Relaxed structures from a DFT study of the Ga vacancy at the As core of the 30° Shockley partial in GaAs (F-43m)

They can include metastable forms and reference structures, such as a clean host or a free molecule. Learned potentials proposed many of the starting structures, and made any amorphous part.

The defect in the dipole's cell (As288Ga287, net moment 1 μB), relaxed in r2SCAN:
575
Lattice="21.4436 -19.6645 0.9696 20.3312 19.6645 -0.8532 0 0 16.0337" pbc="T T T"
As 12.497 9.405 -0.364
Ga 28.727 10.245 -0.284
As 17.198 6.137 -0.188
As 24.157 6.128 -0.152
Ga 19.52 6.944 -0.154
Ga 26.463 6.947 -0.204
As 19.488 9.395 -0.163
As 26.431 9.401 -0.206
Ga 14.83 10.218 -0.235
Ga 21.804 10.206 -0.155
As 14.853 12.679 -0.206
Ga 24.224 3.675 -0.101
As 21.797 12.658 -0.115
Ga 17.185 13.492 -0.129
Ga 24.105 13.471 -0.138
As 24.104 15.918 -0.052
As 17.247 15.948 -0.042
Ga 19.579 16.781 -0.011
Ga 12.918 -2.886 0.222
Ga 26.86 -2.859 0.232
Ga 10.689 -6.175 0.435
As 10.651 -3.728 0.429
As 31.641 -3.585 0.393
Ga 31.621 -6.069 0.493
As 8.389 -6.982 0.607
Ga 6.052 -2.907 0.787
Ga 33.997 -2.803 0.862
As 6.129 -0.46 1.002
Ga 3.904 0.431 0.97
As 41.227 -0.421 1.11
Ga 38.937 0.416 1.166
As 4.248 2.867 1.213
As 34.164 -0.36 1.282
Ga 6.644 3.598 1.281
As 6.662 6.082 1.367
Ga 34.49 3.759 1.506
As 34.525 6.204 1.534
Ga 8.994 6.9 1.544
Ga 11.328 10.25 1.613
As 9.358 -0.527 1.7
As 11.425 2.816 1.693
As 32.192 3.001 1.675
As 13.692 6.134 1.719
Ga 29.911 7.009 1.672
As 29.89 9.45 1.695
Ga 13.735 3.68 1.802
Ga 27.683 3.684 1.849
As 27.626 6.142 1.79
Ga 16.02 6.95 1.803
As 16.001 9.405 1.783
As 22.961 9.389 1.845
Ga 18.326 10.216 1.839
Ga 25.27 10.205 1.809
As 25.258 12.654 1.846
As 18.431 2.86 1.902
As 25.386 2.857 1.907
Ga 20.747 3.67 1.914
As 20.681 6.123 1.859
Ga 22.994 6.937 1.852
As 18.335 12.672 1.878
Ga 20.654 13.489 1.9
As 16.205 -0.405 2.046
As 23.219 -0.421 2.038
As 30.045 -0.406 1.953
Ga 11.562 0.378 2.003
Ga 18.528 0.41 2.03
Ga 25.52 0.403 2.004
As 20.695 15.945 1.991
Ga 23.008 16.778 1.979
As 18.735 -16.783 2.212
Ga 21.05 -15.957 2.181
Ga 21.099 -6.137 2.249
As 21.038 -3.684 2.177
Ga 16.374 -2.856 2.183
Ga 23.353 -2.873 2.182
As 21.111 -13.501 2.254
Ga 16.499 -12.659 2.311
Ga 23.434 -12.691 2.264
As 16.499 -10.207 2.329
As 23.453 -10.233 2.288
Ga 18.81 -9.4 2.286
Ga 25.781 -9.427 2.332
As 25.77 -6.968 2.302
As 18.785 -6.946 2.262
Ga 14.132 -6.122 2.324
As 14.07 -3.661 2.256
As 28.051 -3.682 2.279
Ga 30.371 -2.82 2.319
Ga 11.861 -9.388 2.447
Ga 28.094 -6.14 2.374
Ga 9.485 -2.855 2.416
Ga 32.171 0.66 2.377
As 30.455 -10.28 2.476
As 11.828 -6.93 2.457
As 32.792 -6.937 2.533
Ga 7.228 -6.194 2.635
As 7.236 -3.761 2.705
Ga 35.132 -6.147 2.757
As 35.187 -3.688 2.844
Ga 37.543 -2.884 2.942
Ga 7.479 0.39 2.938
As 2.833 -0.422 2.996
Ga 0.55 0.421 3.05
As 37.792 -0.43 3.154
Ga 35.509 0.375 3.247
As 7.781 2.82 3.336
As 35.618 2.867 3.461
Ga 10.151 3.585 3.616
As 10.166 6.07 3.595
Ga 33.375 7.015 3.553
As 12.495 9.409 3.647
Ga 31.087 3.855 3.689
As 31.052 6.271 3.679
Ga 12.491 6.935 3.696
Ga 28.736 10.228 3.724
As 14.926 2.859 3.836
As 28.845 2.865 3.84
As 17.192 6.129 3.822
Ga 26.467 6.95 3.801
As 19.489 9.395 3.844
As 26.432 9.401 3.801
Ga 14.826 10.225 3.775
As 14.844 12.687 3.807
As 21.918 2.853 3.926
Ga 17.251 3.676 3.887
Ga 24.222 3.67 3.905
As 24.161 6.124 3.853
Ga 19.515 6.941 3.856
Ga 21.807 10.21 3.853
As 21.81 12.666 3.891
Ga 17.176 13.493 3.885
Ga 24.122 13.486 3.867
As 24.161 15.942 3.949
As 19.738 -0.414 4.027
Ga 15.016 0.412 4.043
Ga 22.043 0.4 4.023
Ga 28.915 0.383 3.977
As 17.226 15.949 3.982
Ga 19.553 16.78 4.008
As 12.69 -0.424 4.108
As 26.629 -0.424 4.05
As 22.194 -16.782 4.178
Ga 17.581 -15.956 4.233
Ga 24.529 -15.959 4.189
As 17.556 -3.678 4.185
As 24.529 -3.697 4.211
Ga 19.862 -2.865 4.164
Ga 26.848 -2.869 4.247
As 17.64 -13.495 4.299
As 24.594 -13.504 4.272
Ga 19.953 -12.68 4.266
Ga 26.934 -12.715 4.328
As 19.965 -10.223 4.288
As 26.959 -10.246 4.347
Ga 15.341 -9.392 4.339
Ga 22.284 -9.413 4.288
As 22.265 -6.958 4.263
As 15.311 -6.94 4.314
Ga 24.587 -6.152 4.29
Ga 17.618 -6.131 4.261
Ga 12.904 -2.865 4.271
As 13.037 -10.208 4.419
As 29.3 -6.942 4.403
As 31.658 -3.582 4.398
Ga 29.289 -9.419 4.452
Ga 10.653 -6.105 4.473
Ga 31.628 -6.066 4.498
As 10.599 -3.629 4.471
As 8.38 -6.992 4.614
Ga 6.145 -2.91 4.751
Ga 34.039 -2.839 4.855
As 6.348 -0.449 4.938
Ga 32.257 0.657 4.862
Ga 4.052 0.418 4.985
As 41.154 -0.42 5.147
Ga 38.868 0.421 5.212
As 4.241 2.876 5.224
As 34.382 -0.424 5.278
Ga 6.586 3.692 5.303
As 6.647 6.146 5.388
Ga 34.511 3.769 5.484
As 34.531 6.214 5.539
As 32.23 2.984 5.639
Ga 8.988 6.934 5.557
Ga 11.328 10.261 5.622
As 11.384 2.792 5.705
As 13.68 6.12 5.728
Ga 29.905 7.009 5.711
As 29.89 9.445 5.716
Ga 13.72 3.658 5.803
Ga 27.673 3.685 5.826
As 27.619 6.14 5.799
Ga 16.011 6.942 5.809
As 15.998 9.4 5.788
Ga 18.325 10.212 5.845
Ga 25.27 10.199 5.817
As 30.243 -0.348 5.947
As 18.441 2.86 5.903
As 25.378 2.854 5.914
Ga 20.753 3.673 5.919
As 20.685 6.125 5.865
Ga 22.998 6.936 5.857
As 22.961 9.388 5.852
As 25.254 12.647 5.857
As 18.339 12.668 5.882
Ga 20.659 13.488 5.904
As 16.287 -0.414 6.014
Ga 18.582 0.41 6.014
Ga 25.478 0.4 6.036
As 20.707 15.944 5.987
Ga 23.022 16.78 5.971
As 23.186 -0.426 6.055
As 18.72 -16.779 6.224
Ga 21.039 -15.953 6.193
As 14.104 -3.697 6.248
As 21.029 -3.686 6.185
Ga 16.397 -2.865 6.183
Ga 23.345 -2.878 6.192
Ga 11.608 0.382 6.215
As 21.107 -13.497 6.264
Ga 16.503 -12.653 6.317
Ga 23.43 -12.681 6.276
As 16.497 -10.2 6.339
As 23.454 -10.225 6.297
Ga 18.809 -9.398 6.296
Ga 25.784 -9.421 6.341
As 25.778 -6.959 6.309
As 18.779 -6.945 6.272
Ga 14.15 -6.149 6.327
Ga 21.094 -6.139 6.259
As 28.074 -3.664 6.283
Ga 30.399 -2.783 6.316
Ga 11.871 -9.427 6.433
As 11.854 -6.986 6.417
Ga 28.106 -6.128 6.38
As 30.453 -10.257 6.489
As 32.789 -6.928 6.545
Ga 7.224 -6.212 6.643
Ga 9.513 -2.997 6.61
As 7.219 -3.775 6.734
Ga 35.128 -6.141 6.777
As 35.172 -3.681 6.881
Ga 37.522 -2.869 6.965
As 2.854 -0.419 6.961
Ga 0.572 0.423 7.021
Ga 7.331 0.431 7.023
As 37.711 -0.409 7.214
As 9.51 -0.607 7.252
Ga 35.414 0.455 7.339
As 7.754 2.851 7.32
As 35.602 2.916 7.481
Ga 10.142 3.609 7.618
As 10.158 6.086 7.602
Ga 33.37 7.01 7.567
Ga 31.087 3.735 7.677
As 31.071 6.189 7.68
Ga 12.49 6.941 7.701
As 12.495 9.413 7.653
Ga 28.724 10.226 7.732
As 14.955 2.861 7.833
As 28.815 2.888 7.839
As 17.202 6.139 7.826
Ga 26.461 6.939 7.811
As 26.427 9.389 7.81
Ga 14.83 10.222 7.781
As 14.854 12.682 7.812
Ga 28.997 0.442 7.91
As 21.92 2.851 7.935
Ga 17.269 3.689 7.886
Ga 24.224 3.671 7.913
As 24.156 6.123 7.863
Ga 19.523 6.946 7.862
As 19.491 9.399 7.853
Ga 21.808 10.21 7.861
As 21.804 12.664 7.901
Ga 17.186 13.494 7.888
Ga 24.113 13.478 7.875
As 26.696 -0.412 8.025
Ga 15.213 0.422 8.028
Ga 22.03 0.398 8.044
As 17.247 15.95 7.977
As 24.132 15.93 7.956
Ga 19.578 16.783 8.01
As 12.969 -0.455 8.106
As 19.728 -0.414 8.051
As 22.191 -16.781 8.185
Ga 24.52 -15.955 8.201
As 17.552 -3.679 8.204
As 24.538 -3.692 8.216
Ga 19.861 -2.866 8.178
Ga 26.858 -2.862 8.246
Ga 17.584 -15.95 8.251
As 17.64 -13.491 8.31
As 24.59 -13.501 8.281
Ga 19.955 -12.679 8.279
As 19.969 -10.222 8.297
Ga 22.288 -9.412 8.3
As 22.27 -6.956 8.271
As 15.303 -6.942 8.338
Ga 24.594 -6.15 8.299
Ga 17.614 -6.133 8.276
Ga 12.979 -2.915 8.273
Ga 26.923 -12.694 8.355
As 13.023 -10.202 8.442
As 26.954 -10.233 8.367
Ga 15.333 -9.397 8.355
As 29.295 -6.939 8.417
As 31.64 -3.582 8.411
Ga 29.286 -9.414 8.469
Ga 10.726 -6.298 8.473
Ga 31.622 -6.064 8.511
As 10.752 -3.891 8.471
As 8.392 -7.008 8.617
Ga 6.097 -2.909 8.759
Ga 33.996 -2.8 8.88
As 6.147 -0.44 8.957
Ga 3.91 0.435 9.024
As 41.232 -0.42 9.15
Ga 38.941 0.418 9.196
As 4.226 2.879 9.238
As 34.162 -0.357 9.298
Ga 6.588 3.675 9.318
As 6.644 6.132 9.406
Ga 34.49 3.761 9.525
As 34.525 6.205 9.554
Ga 8.987 6.921 9.576
Ga 11.328 10.256 9.632
As 11.44 2.826 9.677
As 32.191 3.003 9.693
As 13.698 6.142 9.728
Ga 29.91 7.006 9.692
As 29.891 9.447 9.716
As 9.59 -0.623 9.78
Ga 13.757 3.69 9.792
As 27.625 6.14 9.808
Ga 16.027 6.956 9.814
As 16.004 9.41 9.799
Ga 25.274 10.206 9.824
As 18.449 2.864 9.91
As 25.386 2.857 9.923
Ga 20.759 3.677 9.926
Ga 27.683 3.682 9.866
As 20.688 6.128 9.874
Ga 23 6.941 9.868
As 22.965 9.393 9.861
Ga 18.33 10.221 9.855
As 18.34 12.676 9.894
As 25.264 12.655 9.858
Ga 20.661 13.493 9.916
As 30.041 -0.405 9.97
Ga 11.763 0.417 10.029
Ga 25.519 0.402 10.019
As 20.708 15.948 10.003
Ga 23.025 16.779 9.988
As 16.301 -0.411 10.076
As 23.217 -0.421 10.052
Ga 18.597 0.415 10.056
As 18.734 -16.781 10.233
Ga 21.05 -15.957 10.208
As 21.04 -3.684 10.192
Ga 16.408 -2.864 10.213
Ga 23.355 -2.874 10.199
As 21.111 -13.501 10.277
Ga 16.499 -12.659 10.329
Ga 23.435 -12.691 10.294
As 16.499 -10.208 10.347
As 23.452 -10.233 10.312
Ga 18.81 -9.401 10.304
As 25.769 -6.969 10.326
As 18.786 -6.947 10.279
Ga 21.1 -6.138 10.266
As 14.107 -3.681 10.303
As 28.049 -3.681 10.297
Ga 30.369 -2.819 10.336
Ga 25.781 -9.43 10.365
Ga 14.148 -6.141 10.357
Ga 28.092 -6.139 10.394
Ga 9.561 -3.011 10.404
Ga 32.168 0.661 10.394
As 30.453 -10.265 10.504
Ga 11.872 -9.421 10.483
As 11.853 -6.974 10.508
As 32.791 -6.932 10.551
Ga 7.235 -6.2 10.635
As 7.256 -3.764 10.698
Ga 35.132 -6.145 10.774
As 35.186 -3.687 10.862
Ga 7.518 0.366 10.852
Ga 37.542 -2.884 10.96
As 2.879 -0.428 11.051
Ga 0.582 0.418 11.088
As 37.785 -0.43 11.174
Ga 35.504 0.376 11.265
As 7.81 2.793 11.303
As 35.617 2.867 11.48
Ga 10.171 3.57 11.605
As 10.177 6.059 11.616
Ga 33.377 7.009 11.58
Ga 31.085 3.855 11.708
As 31.051 6.271 11.699
Ga 12.5 6.933 11.708
As 12.496 9.407 11.663
Ga 28.739 10.242 11.741
As 14.966 2.884 11.834
As 17.205 6.142 11.835
Ga 26.47 6.956 11.818
As 26.436 9.409 11.818
Ga 14.828 10.225 11.791
As 14.845 12.687 11.823
As 21.924 2.856 11.943
As 28.843 2.866 11.858
Ga 17.288 3.694 11.894
Ga 24.226 3.675 11.922
As 24.165 6.13 11.87
Ga 19.526 6.951 11.871
As 19.496 9.403 11.861
Ga 21.813 10.217 11.87
As 21.818 12.671 11.907
Ga 17.177 13.493 11.901
Ga 24.132 13.492 11.88
Ga 22.063 0.404 12.049
Ga 28.912 0.384 11.994
As 17.23 15.948 11.996
As 24.177 15.947 11.954
Ga 19.559 16.777 12.021
As 12.853 -0.397 12.12
As 19.765 -0.413 12.065
As 26.626 -0.422 12.068
Ga 15.164 0.457 12.06
As 22.202 -16.784 12.206
Ga 24.539 -15.97 12.23
As 17.575 -3.683 12.215
As 24.529 -3.695 12.23
Ga 19.879 -2.865 12.188
Ga 17.58 -15.956 12.254
As 17.639 -13.496 12.317
As 24.597 -13.513 12.304
Ga 19.952 -12.68 12.286
As 19.965 -10.223 12.307
Ga 22.283 -9.413 12.309
As 22.265 -6.957 12.282
As 15.322 -6.949 12.345
Ga 17.628 -6.137 12.285
Ga 24.587 -6.15 12.311
Ga 12.917 -2.88 12.3
Ga 26.847 -2.867 12.265
Ga 26.939 -12.731 12.39
As 26.961 -10.257 12.386
Ga 15.346 -9.399 12.363
As 29.297 -6.942 12.425
As 31.656 -3.583 12.415
As 13.043 -10.216 12.458
Ga 29.287 -9.418 12.481
Ga 10.664 -6.102 12.504
Ga 31.626 -6.067 12.517
As 10.601 -3.602 12.521
As 8.383 -6.97 12.633
Ga 6.164 -2.896 12.742
Ga 34.036 -2.84 12.872
Ga 32.253 0.656 12.878
As 6.562 -0.48 12.988
Ga 4.194 0.383 13.029
As 41.153 -0.423 13.161
Ga 38.866 0.421 13.227
As 4.29 2.846 13.247
As 34.376 -0.425 13.295
Ga 6.667 3.561 13.36
As 6.679 6.055 13.426
Ga 34.51 3.765 13.503
As 34.533 6.208 13.562
Ga 8.995 6.91 13.582
Ga 11.328 10.252 13.64
As 11.457 2.764 13.713
As 32.229 2.982 13.656
As 13.684 6.116 13.74
Ga 29.905 7.018 13.729
As 29.889 9.457 13.735
Ga 13.787 3.657 13.819
Ga 27.674 3.689 13.844
As 27.621 6.146 13.817
Ga 16.018 6.941 13.824
As 15.999 9.399 13.805
Ga 25.275 10.21 13.835
As 18.448 2.866 13.924
As 25.379 2.858 13.933
Ga 20.76 3.677 13.938
As 20.689 6.129 13.882
Ga 23.002 6.942 13.874
As 22.965 9.394 13.87
Ga 18.327 10.212 13.862
As 18.34 12.667 13.898
As 25.259 12.662 13.875
Ga 20.66 13.487 13.919
As 30.24 -0.349 13.963
As 11.412 0.256 14.017
Ga 18.603 0.417 14.049
As 20.712 15.942 14
Ga 23.03 16.773 13.981
As 16.308 -0.412 14.058
As 23.192 -0.422 14.083
Ga 25.483 0.403 14.059
As 18.721 -16.78 14.243
Ga 21.042 -15.956 14.215
As 21.037 -3.685 14.21
Ga 16.405 -2.868 14.204
Ga 23.35 -2.873 14.213
As 21.106 -13.499 14.283
Ga 16.504 -12.656 14.336
Ga 23.429 -12.684 14.299
As 23.454 -10.227 14.317
Ga 18.811 -9.399 14.316
As 25.778 -6.959 14.33
As 18.784 -6.946 14.295
Ga 14.154 -6.147 14.349
Ga 21.098 -6.138 14.279
As 14.108 -3.693 14.278
As 28.073 -3.663 14.301
Ga 30.398 -2.783 14.334
As 16.501 -10.205 14.361
Ga 25.784 -9.422 14.367
Ga 28.104 -6.126 14.399
As 30.455 -10.275 14.507
Ga 11.868 -9.408 14.462
As 11.849 -6.956 14.456
As 32.788 -6.935 14.562
Ga 9.411 -2.768 14.585
Ga 7.233 -6.186 14.668
Ga 35.127 -6.144 14.794
As 7.181 -3.739 14.768
As 35.172 -3.685 14.897
As 2.875 -0.429 14.947
Ga 37.523 -2.873 14.98
Ga 0.588 0.421 15.018
As 37.705 -0.412 15.226
Ga 7.767 0.067 15.289
Ga 35.41 0.452 15.354
As 7.881 2.638 15.366
As 35.601 2.911 15.499
As 10.182 6.047 15.605
Ga 33.369 7.013 15.584
Ga 10.178 3.557 15.665
Ga 31.087 3.737 15.693
As 31.071 6.191 15.695
Ga 12.498 6.931 15.72
Ga 29 0.443 15.928
As 14.952 2.873 15.868
As 28.816 2.889 15.856
Ga 17.272 3.688 15.909
As 12.821 -0.403 16.032
As 26.7 -0.41 16.045
Ga 15.125 0.435 16.009
As 21.918 2.854 15.957
As 19.723 -0.412 16.086
Ga 22.027 0.402 16.071
As 22.208 -16.784 16.198
Ga 24.546 -15.971 16.213
As 17.551 -3.676 16.226
As 24.54 -3.689 16.235
Ga 19.86 -2.865 16.197
Ga 17.582 -15.952 16.267
As 17.64 -13.493 16.328
As 24.6 -13.513 16.293
Ga 19.952 -12.679 16.295
As 19.969 -10.222 16.315
Ga 22.287 -9.411 16.316
As 22.271 -6.955 16.29
Ga 17.614 -6.131 16.295
Ga 24.594 -6.145 16.315
Ga 26.942 -12.727 16.366
As 26.96 -10.256 16.378
Ga 15.334 -9.395 16.372
As 15.304 -6.942 16.357
As 29.295 -6.945 16.432
As 13.022 -10.196 16.46
Ga 29.288 -9.422 16.483
